Relaxed point defects in Ag2SbLiS4 (I-4)

Each is one defect in a periodic cell, named by the atoms that it adds and removes. Nearby atoms may have rearranged, and its site needn't be the most stable one. Unless it was free, the lattice is the bulk crystal's, which may come from another functional.

One S vacancy (Ag12Li6S23Sb6, charge +2), loosely relaxed in r2SCAN+rVV10:
47
Lattice="2.8736 -8.6207 -5.5338 2.8736 8.6207 -5.5338 8.6207 -2.8736 5.5338" pbc="T T T"
Ag 5.762 -2.769 -8.299
Li 8.769 -0.167 -8.02
Ag 5.311 3.165 -7.842
S 4.419 -4.418 -7.043
S 4.365 1.117 -6.99
S 7.175 -1.409 -6.802
Ag 2.987 -2.905 -5.654
Ag 8.716 -2.97 -5.564
Ag 2.97 2.766 -5.596
Sb 5.608 -5.848 -5.495
Sb 5.737 -0.052 -5.457
Ag 8.681 2.798 -5.488
S 7.007 -4.281 -4.296
S 10.213 -1.354 -4.191
S 4.387 4.37 -4.164
S 12.729 -4.399 -4.11
S 4.4 -1.438 -4.104
S 7.05 1.421 -4.149
Ag 8.53 -5.618 -2.919
Li 5.773 -2.884 -2.765
Li 11.372 -2.936 -2.783
Ag 8.632 0.02 -2.79
Ag 2.955 0.138 -2.767
Li 5.763 2.943 -2.797
S 10.139 -9.863 -1.375
S 7.322 -7.246 -1.4
S 9.988 -4.239 -1.36
S 7.242 -1.557 -1.408
S 1.56 -1.498 -1.416
S 10.087 1.532 -1.383
S 4.328 1.655 -1.379
S 7.302 4.165 -1.416
S 4.307 -4.196 -1.308
Ag 11.131 5.366 -0.373
Ag 5.694 -0.032 -0.11
Sb 8.713 -8.58 0.017
Sb 8.627 -2.864 0.005
Sb 2.882 -2.844 0.038
Sb 8.618 2.766 -0.01
S 10.036 -7.144 1.365
S 7.283 -4.252 1.396
S 9.937 -1.453 1.375
S 4.185 -1.408 1.399
S 7.217 1.448 1.357
Li 8.646 0.066 2.69
Li 8.652 -5.708 2.754
Ag 5.799 -2.789 2.796

One S vacancy (Ag12Li6S23Sb6), loosely relaxed in r2SCAN+rVV10:
47
Lattice="2.8736 -8.6207 -5.5338 2.8736 8.6207 -5.5338 8.6207 -2.8736 5.5338" pbc="T T T"
Ag 5.788 -2.967 -8.177
Li 8.692 -0.048 -8.19
Ag 5.29 3.157 -7.883
S 4.318 1.148 -6.981
S 4.416 -4.567 -6.886
S 7.175 -1.296 -6.925
Ag 3.06 -2.935 -5.596
Ag 2.926 2.812 -5.604
Ag 8.608 -2.984 -5.54
Sb 5.774 -0.024 -5.512
Sb 5.585 -6.006 -5.316
S 6.965 -4.337 -4.212
S 10.172 -1.413 -4.19
S 7.048 1.461 -4.184
S 4.424 4.357 -4.192
S 12.781 -4.462 -4.083
S 4.446 -1.38 -4.121
Ag 8.588 -5.597 -2.863
Li 11.406 -2.963 -2.831
Li 5.78 -2.887 -2.8
Ag 8.605 0.03 -2.791
Li 5.732 2.919 -2.759
Ag 2.998 0.184 -2.74
S 7.292 -7.286 -1.429
S 4.286 -4.156 -1.385
S 7.244 -1.585 -1.412
S 1.556 -1.48 -1.415
S 10.059 1.567 -1.404
S 7.297 4.183 -1.426
S 10.131 -9.835 -1.339
S 10.062 -4.235 -1.332
S 4.327 1.694 -1.325
Ag 11.126 5.397 -0.326
Ag 5.727 0.006 -0.111
Sb 8.631 -8.599 0.021
Ag 5.815 -5.746 -0.003
Sb 8.66 -2.863 -0.015
Sb 2.885 -2.838 0.018
Sb 8.601 2.806 -0.005
S 9.947 -7.133 1.349
S 7.314 -4.235 1.379
S 4.191 -1.422 1.396
S 9.939 -1.449 1.385
S 7.26 1.448 1.37
Li 8.674 0.084 2.739
Li 8.637 -5.679 2.769
Ag 5.841 -2.775 2.824

One S vacancy (Ag12Li6S23Sb6, charge -2), loosely relaxed in r2SCAN+rVV10:
47
Lattice="2.8736 -8.6207 -5.5338 2.8736 8.6207 -5.5338 8.6207 -2.8736 5.5338" pbc="T T T"
Ag 6.092 -3.057 -8.262
Ag 5.373 3.088 -7.978
S 4.476 -4.493 -6.974
S 7.198 -1.217 -6.983
S 4.29 1.117 -7.003
Ag 2.958 -3.022 -5.602
Ag 8.784 -2.794 -5.646
Ag 3.062 2.926 -5.639
Sb 5.729 -0.067 -5.505
Sb 5.645 -5.923 -5.381
Ag 8.548 2.857 -5.134
S 7.147 -4.28 -4.433
S 4.64 4.436 -4.404
S 10.306 -1.305 -4.289
S 4.417 -1.482 -4.121
S 6.937 1.324 -3.997
S 12.625 -4.684 -3.868
Ag 8.487 -5.752 -2.925
Li 5.85 -3.082 -2.874
Li 11.327 -2.934 -2.863
Li 5.722 -8.461 -2.81
Ag 8.726 -0.06 -2.806
Li 5.666 3.007 -2.789
Ag 2.87 0.041 -2.749
S 4.577 -4.604 -1.545
S 7.199 -1.605 -1.455
S 7.354 4.154 -1.451
S 6.963 -7.031 -1.38
S 9.974 -4.272 -1.399
S 4.296 1.643 -1.429
S 10.051 1.584 -1.405
S 10.377 -9.9 -1.153
S 1.336 -1.19 -1.157
Sb 3.109 -2.739 -0.313
Sb 8.651 -8.411 -0.189
Ag 5.563 -0.095 -0.088
Sb 8.611 -2.89 -0.041
Sb 8.535 2.72 0.021
Ag 10.869 5.344 0.053
S 10.007 -1.441 1.215
S 9.863 -7.06 1.447
S 7.209 1.3 1.371
S 7.277 -4.139 1.473
S 4.151 -1.449 1.535
Li 8.75 -0.038 2.739
Li 8.673 -5.493 2.893
Ag 5.87 -2.578 2.992

One S vacancy (Ag12Li6S23Sb6, charge -1, atomic moments summing to 0.7 μB), loosely relaxed in r2SCAN+rVV10:
47
Lattice="2.8736 -8.6207 -5.5338 2.8736 8.6207 -5.5338 8.6207 -2.8736 5.5338" pbc="T T T"
Ag 5.837 -2.964 -8.176
Li 8.647 -0.008 -8.239
Ag 5.299 3.124 -7.889
S 4.318 1.129 -6.975
S 4.417 -4.539 -6.893
S 7.192 -1.284 -6.922
Ag 3.024 -2.95 -5.56
Ag 2.981 2.842 -5.604
Ag 8.686 -2.926 -5.536
Sb 5.781 -0.029 -5.5
Ag 8.633 2.872 -5.52
Sb 5.586 -5.986 -5.326
S 7.008 -4.316 -4.283
S 4.452 4.362 -4.195
S 4.452 -1.4 -4.116
S 10.189 -1.413 -4.15
S 7.031 1.448 -4.135
S 12.757 -4.493 -4.044
Ag 8.563 -5.646 -2.889
Li 11.39 -2.972 -2.817
Li 5.804 -2.927 -2.825
Ag 8.631 0.024 -2.78
Ag 2.97 0.151 -2.751
Li 5.71 2.928 -2.748
S 7.158 -7.206 -1.471
S 4.341 -4.236 -1.442
S 7.225 -1.588 -1.413
S 1.497 -1.406 -1.378
S 10.075 1.575 -1.402
S 7.306 4.172 -1.433
S 10.227 -9.866 -1.335
S 10.034 -4.257 -1.345
S 4.311 1.675 -1.338
Ag 11.074 5.386 -0.271
Ag 5.686 -0.014 -0.088
Sb 8.623 -8.553 -0.03
Sb 8.643 -2.877 -0.028
Sb 2.925 -2.832 -0.038
Sb 8.597 2.789 -0.001
S 9.962 -1.449 1.322
S 9.944 -7.092 1.408
S 7.293 -4.227 1.371
S 4.198 -1.427 1.445
S 7.262 1.414 1.371
Li 8.711 0.054 2.728
Li 8.64 -5.623 2.785
Ag 5.86 -2.743 2.868

One S vacancy (Ag12Li6S23Sb6, charge +1, atomic moments summing to 0.7 μB), loosely relaxed in r2SCAN+rVV10:
47
Lattice="2.8736 -8.6207 -5.5338 2.8736 8.6207 -5.5338 8.6207 -2.8736 5.5338" pbc="T T T"
Ag 5.766 -2.808 -8.304
Li 8.757 -0.152 -8.065
Ag 5.296 3.163 -7.85
S 4.429 -4.456 -7.012
S 4.353 1.115 -6.997
S 7.175 -1.38 -6.847
Ag 8.711 -2.963 -5.571
Ag 3.014 -2.915 -5.644
Ag 2.973 2.783 -5.614
Sb 5.602 -5.898 -5.452
Sb 5.755 -0.043 -5.48
Ag 8.696 2.836 -5.494
S 7.009 -4.291 -4.289
S 10.207 -1.362 -4.196
S 7.053 1.431 -4.17
S 4.408 4.367 -4.184
S 12.727 -4.401 -4.123
S 4.425 -1.425 -4.12
Ag 8.555 -5.624 -2.918
Li 5.784 -2.894 -2.791
Li 11.372 -2.941 -2.804
Ag 8.623 0.024 -2.78
Ag 2.975 0.14 -2.77
Li 5.75 2.929 -2.807
S 10.143 -9.831 -1.381
S 7.307 -7.261 -1.417
S 10.011 -4.239 -1.365
S 7.239 -1.577 -1.418
S 1.554 -1.492 -1.422
S 10.086 1.551 -1.401
S 4.324 1.684 -1.39
S 7.299 4.164 -1.447
S 4.301 -4.177 -1.348
Ag 11.118 5.384 -0.384
Ag 5.702 0.001 -0.13
Sb 8.69 -8.575 0.011
Sb 8.64 -2.864 -0.014
Sb 2.889 -2.835 0.016
Sb 8.613 2.782 -0.026
S 7.244 1.444 1.343
S 10.008 -7.131 1.359
S 7.307 -4.236 1.394
S 9.952 -1.454 1.357
S 4.189 -1.405 1.385
Li 8.678 0.078 2.682
Li 8.649 -5.693 2.753
Ag 5.814 -2.766 2.803
